Relaxed crystal structures

Hf4TaGe3 (I4/mcm), relaxed in r2SCAN:
{"group": "I4/mcm", "cell": {"a": 10.47, "c": 5.345}, "sites": [["Ta", "4b", 0, 0.5, 0.25], ["Hf", "16k", 0.0787, 0.219, 0], ["Ge", "4a", 0, 0, 0.25], ["Ge", "8h", 0.1597, 0.6597, 0]]}

Hf4TaGe3 (I4/mcm), relaxed in PBEsol:
{"group": "I4/mcm", "cell": {"a": 10.42, "c": 5.286}, "sites": [["Ta", "4b", 0, 0.5, 0.25], ["Hf", "16k", 0.0789, 0.219, 0], ["Ge", "4a", 0, 0, 0.25], ["Ge", "8h", 0.1598, 0.6598, 0]]}

Sc4TaGe3 (I4/mcm), relaxed in PBEsol:
{"group": "I4/mcm", "cell": {"a": 10.467, "c": 5.384}, "sites": [["Ta", "4b", 0, 0.5, 0.25], ["Sc", "16k", 0.0793, 0.2217, 0], ["Ge", "4a", 0, 0, 0.25], ["Ge", "8h", 0.1589, 0.6589, 0]]}

Zr4TaGe3 (I4/mcm), relaxed in r2SCAN:
{"group": "I4/mcm", "cell": {"a": 10.622, "c": 5.365}, "sites": [["Ta", "4b", 0, 0.5, 0.25], ["Zr", "16k", 0.0803, 0.2187, 0], ["Ge", "4a", 0, 0, 0.25], ["Ge", "8h", 0.1568, 0.6568, 0]]}

Th4HfGe3 (I4/mcm), relaxed in PBEsol:
{"group": "I4/mcm", "cell": {"a": 11.61, "c": 5.701}, "sites": [["Hf", "4b", 0, 0.5, 0.25], ["Th", "16k", 0.087, 0.2198, 0], ["Ge", "4a", 0, 0, 0.25], ["Ge", "8h", 0.1491, 0.6491, 0]]}

Ti5Ge3 (I4/mcm), relaxed in PBEsol:
{"group": "I4/mcm", "cell": {"a": 9.948, "c": 5.002}, "sites": [["Ti", "4b", 0, 0.5, 0.25], ["Ti", "16k", 0.0791, 0.2204, 0], ["Ge", "4a", 0, 0, 0.25], ["Ge", "8h", 0.162, 0.662, 0]]}

ScZr4Ge3 (I4/mcm), relaxed in r2SCAN:
{"group": "I4/mcm", "cell": {"a": 10.7, "c": 5.467}, "sites": [["Sc", "4b", 0, 0.5, 0.25], ["Zr", "16k", 0.0809, 0.2149, 0], ["Ge", "4a", 0, 0, 0.25], ["Ge", "8h", 0.1594, 0.6594, 0]]}

HfZr4Ge3 (I4/mcm), relaxed in PBEsol:
{"group": "I4/mcm", "cell": {"a": 10.634, "c": 5.356}, "sites": [["Hf", "4b", 0, 0.5, 0.25], ["Zr", "16k", 0.0805, 0.2163, 0], ["Ge", "4a", 0, 0, 0.25], ["Ge", "8h", 0.1602, 0.6602, 0]]}
